Relaxed point defects in BaCaO4 (C2/m)

Each is one defect in a periodic cell, named by the atoms that it adds and removes. Nearby atoms may have rearranged, and its site needn't be the most stable one. Unless it was free, the lattice is the bulk crystal's, which may come from another functional.

O in place of one Ca atom (Ba9Ca8O37, charge +2, atomic moments summing to 3.4 μB), loosely relaxed in r2SCAN:
54
Lattice="-3.9218 8.6909 -0.0347 -7.4077 1.7382 6.228 4.3578 6.9527 6.3321" pbc="T T T"
Ba -3.946 8.632 0.12
O -1.692 5.282 1.293
O -1.63 1.821 1.497
O -0.422 5.217 2.084
O -4.486 6.685 2.136
O -0.501 1.844 2.261
Ca -1.977 3.68 3.052
Ca -1.526 7.016 3.226
Ca -1.543 10.478 3.228
O -3.118 5.394 4.137
O -7.148 6.698 4.135
O -2.889 8.734 4.09
O -7.094 10.592 4.099
O -3.008 12.195 4.093
O 0.849 6.957 4.174
O -5.791 6.907 4.539
O -5.416 8.177 4.526
O -5.933 10.73 4.786
O -5.781 3.564 4.854
O -1.835 5.235 4.896
O -1.658 8.766 4.924
O 2.118 6.95 4.972
O -1.792 12.197 4.962
Ba -3.546 10.425 6.098
Ba 0.391 5.194 6.242
Ba -3.386 7.05 6.246
Ba -7.467 8.782 6.208
Ba 0.478 12.075 6.175
Ba -3.578 3.638 6.34
Ba -7.377 5.207 6.293
Ba 0.477 8.63 6.345
O -5.149 5.32 7.616
O -1.212 6.922 7.641
O -5.154 8.655 7.581
O -1.251 10.314 7.583
O -9.059 10.487 7.579
O -5.148 12.103 7.581
O -1.232 13.728 7.688
O -3.86 8.77 8.328
O -7.75 10.487 8.308
O -3.855 12.136 8.313
O -3.865 5.309 8.38
O 0.056 6.931 8.425
O -0.006 10.411 8.413
Ca -1.651 11.887 9.25
Ca -5.178 13.895 9.336
Ca -5.137 7.007 9.431
Ca -1.411 8.604 9.392
Ca -5.212 10.406 9.372
O -6.521 12.122 10.369
O -6.584 15.517 10.358
O -2.753 10.22 10.561
O -5.251 12.165 11.146
O -5.373 15.752 11.217

O in place of one Ca atom (Ba9Ca8O37, charge -2), loosely relaxed in r2SCAN:
54
Lattice="-3.9218 8.6909 -0.0347 -7.4077 1.7382 6.228 4.3578 6.9527 6.3321" pbc="T T T"
Ba -4.05 8.672 0.301
O -1.645 5.277 1.216
O -1.663 1.897 1.32
O -4.246 6.612 1.971
O -0.409 1.893 2.139
O -0.462 5.169 2.146
Ca -1.881 6.891 2.952
Ca -1.913 3.429 3.087
Ca -1.566 10.426 3.217
O -3.056 12.147 4.034
O -7.229 6.63 4.126
O -2.817 8.688 4.132
O -3.097 5.239 4.152
O 0.859 6.979 4.214
O -7.23 10.659 4.25
O -5.313 8.061 4.564
O -5.812 3.653 4.77
O -5.883 6.793 4.794
O -1.803 5.369 4.904
O -1.846 12.216 4.919
O 2.163 6.942 4.963
O -5.932 10.802 4.964
O -1.676 8.948 5.06
Ba -7.328 8.764 6.068
Ba -3.671 10.412 6.059
Ba -3.369 7.06 6.232
Ba 0.44 12.091 6.177
Ba -3.576 3.608 6.313
Ba -7.443 5.178 6.321
Ba 0.457 5.209 6.275
Ba 0.492 8.67 6.368
O -5.13 5.436 7.533
O -9.094 10.524 7.542
O -1.166 13.681 7.528
O -1.232 6.912 7.625
O -5.202 8.759 7.643
O -5.127 12.254 7.588
O -1.292 10.301 7.707
O -3.865 8.683 8.327
O -7.832 10.355 8.336
O -3.816 12.052 8.291
O -3.92 5.277 8.413
O 0.036 6.956 8.42
O 0.048 10.444 8.38
Ca -1.466 12.136 9.257
Ca -5.261 7.003 9.356
Ca -5.079 10.399 9.443
Ca -5.086 13.895 9.397
Ca -1.228 8.702 9.559
O -6.55 12.124 10.263
O -6.513 15.529 10.297
O -2.807 10.196 10.601
O -5.31 12.152 11.105
O -5.388 15.751 11.274

O in place of one Ca atom (Ba9Ca8O37, charge +1, atomic moments summing to 0.9 μB), relaxed in r2SCAN:
54
Lattice="-3.9218 8.6909 -0.0347 -7.4077 1.7382 6.228 4.3578 6.9527 6.3321" pbc="T T T"
Ba -4.004 8.668 0.248
O -1.693 5.319 1.305
O -1.652 1.871 1.433
O -0.408 5.252 2.076
O -4.502 6.649 2.15
O -0.453 1.867 2.233
Ca -1.907 3.608 3.058
Ca -1.515 7.003 3.216
Ca -1.57 10.478 3.195
O -3.09 5.377 4.134
O -7.151 6.664 4.146
O -2.873 8.733 4.077
O -2.999 12.213 4.087
O -3.217 1.951 4.155
O 0.861 6.954 4.175
O -5.409 8.167 4.441
O -5.819 6.918 4.619
O -5.923 10.708 4.8
O -5.802 3.581 4.853
O -1.81 5.252 4.904
O -1.645 8.753 4.923
O 2.129 6.941 4.975
O -1.791 12.197 4.968
Ba -3.571 10.405 6.077
Ba 0.393 5.207 6.245
Ba -3.367 7.061 6.244
Ba -7.464 8.788 6.175
Ba 0.494 12.074 6.175
Ba -3.565 3.639 6.299
Ba -7.406 5.193 6.36
Ba 0.492 8.642 6.372
O -5.123 5.333 7.604
O -1.228 6.9 7.637
O -5.167 8.657 7.562
O -1.276 10.293 7.589
O -9.049 10.49 7.561
O -5.144 12.101 7.58
O -1.242 13.682 7.676
O -3.871 8.774 8.309
O -7.746 10.486 8.299
O -3.848 12.139 8.308
O -3.845 5.3 8.382
O 0.04 6.919 8.429
O -0.026 10.432 8.407
Ca -1.674 11.875 9.252
Ca -5.221 13.884 9.314
Ca -5.109 7.012 9.424
Ca -1.35 8.607 9.446
Ca -5.2 10.41 9.381
O -6.576 15.518 10.348
O -6.541 12.121 10.359
O -2.772 10.189 10.58
O -5.248 12.184 11.111
O -5.409 15.774 11.253

O in place of one Ca atom (Ba9Ca8O37, charge -1, atomic moments summing to 0.9 μB), loosely relaxed in r2SCAN:
54
Lattice="-3.9218 8.6909 -0.0347 -7.4077 1.7382 6.228 4.3578 6.9527 6.3321" pbc="T T T"
Ba -4.104 8.666 0.38
O -1.678 1.948 1.326
O -1.676 5.274 1.299
O -4.323 6.597 2.045
O -0.426 5.237 2.131
O -0.449 1.917 2.176
Ca -1.91 3.481 3.086
Ca -1.803 6.94 3.059
Ca -1.56 10.448 3.21
O -3.03 12.186 4.048
O -2.892 8.731 4.092
O -3.111 5.287 4.164
O -7.197 6.666 4.165
O 0.902 6.964 4.184
O -3.302 1.983 4.261
O -5.4 8.169 4.426
O -5.85 6.922 4.685
O -5.777 3.691 4.769
O -1.801 5.274 4.899
O -5.959 10.688 4.933
O -1.811 12.154 4.923
O 2.181 6.947 4.976
O -1.674 8.801 4.956
Ba -3.617 10.411 6.069
Ba -3.363 7.053 6.235
Ba -7.44 8.777 6.154
Ba 0.465 12.12 6.208
Ba -3.566 3.611 6.311
Ba 0.473 5.211 6.256
Ba 0.478 8.656 6.349
Ba -7.392 5.188 6.352
O -9.082 10.502 7.536
O -1.206 13.64 7.54
O -5.1 5.397 7.581
O -1.222 6.861 7.588
O -5.183 8.687 7.574
O -5.118 12.15 7.585
O -1.313 10.222 7.691
O -3.867 8.726 8.299
O -7.816 10.394 8.335
O -3.807 12.11 8.3
O -3.853 5.283 8.411
O 0.014 6.956 8.424
O 0.023 10.426 8.364
Ca -1.539 12.035 9.201
Ca -5.167 13.879 9.319
Ca -5.132 7.007 9.422
Ca -5.077 10.409 9.434
Ca -1.248 8.686 9.568
O -6.544 12.099 10.311
O -6.519 15.513 10.291
O -2.779 10.216 10.638
O -5.263 12.199 11.083
O -5.453 15.818 11.309

O in place of one Ca atom (Ba9Ca8O37, charge -3, atomic moments summing to 0.9 μB), loosely relaxed in r2SCAN:
54
Lattice="-3.9218 8.6909 -0.0347 -7.4077 1.7382 6.228 4.3578 6.9527 6.3321" pbc="T T T"
Ba -4.079 8.714 0.395
O -1.662 5.297 1.236
O -1.678 1.96 1.308
O -4.314 6.577 2.008
O -0.449 5.182 2.117
O -0.451 1.954 2.172
Ca -1.775 6.901 2.948
Ca -1.995 3.487 3.022
Ca -1.452 10.413 3.226
O -3 12.148 4.017
O -2.73 8.678 4.092
O -3.342 1.989 4.215
O -3.042 5.288 4.154
O 0.903 6.933 4.18
O -5.139 8.068 4.578
O -5.823 3.723 4.658
O -1.739 5.362 4.892
O -5.964 10.805 4.892
O -1.8 12.165 4.917
O -5.54 6.793 4.951
O 2.184 6.886 4.967
O -1.637 8.927 5.071
Ba -7.374 8.674 5.859
Ba -3.715 10.353 5.975
Ba 0.447 12.073 6.227
Ba -3.448 13.846 6.216
Ba -3.602 3.568 6.261
Ba -7.386 5.217 6.264
Ba -3.311 7.017 6.265
Ba 0.47 8.559 6.41
O -9.08 10.52 7.532
O -1.204 13.741 7.529
O -5.066 5.377 7.622
O -5.14 12.249 7.573
O -1.225 6.929 7.656
O -5.191 8.731 7.664
O -1.288 10.541 7.835
O -3.795 11.921 8.146
O -3.826 8.693 8.304
O 0.115 10.276 8.302
O -7.784 10.357 8.269
O -3.798 5.233 8.417
O 0.045 6.913 8.44
Ca -5.082 6.984 9.422
Ca -5.067 10.387 9.445
Ca -1.753 12.436 9.367
Ca -5.168 13.893 9.352
Ca -1.326 8.773 9.521
O -6.557 12.176 10.222
O -6.549 15.528 10.31
O -3.366 13.613 10.558
O -2.854 10.191 10.695
O -5.481 11.878 11.219
O -5.54 15.96 11.334
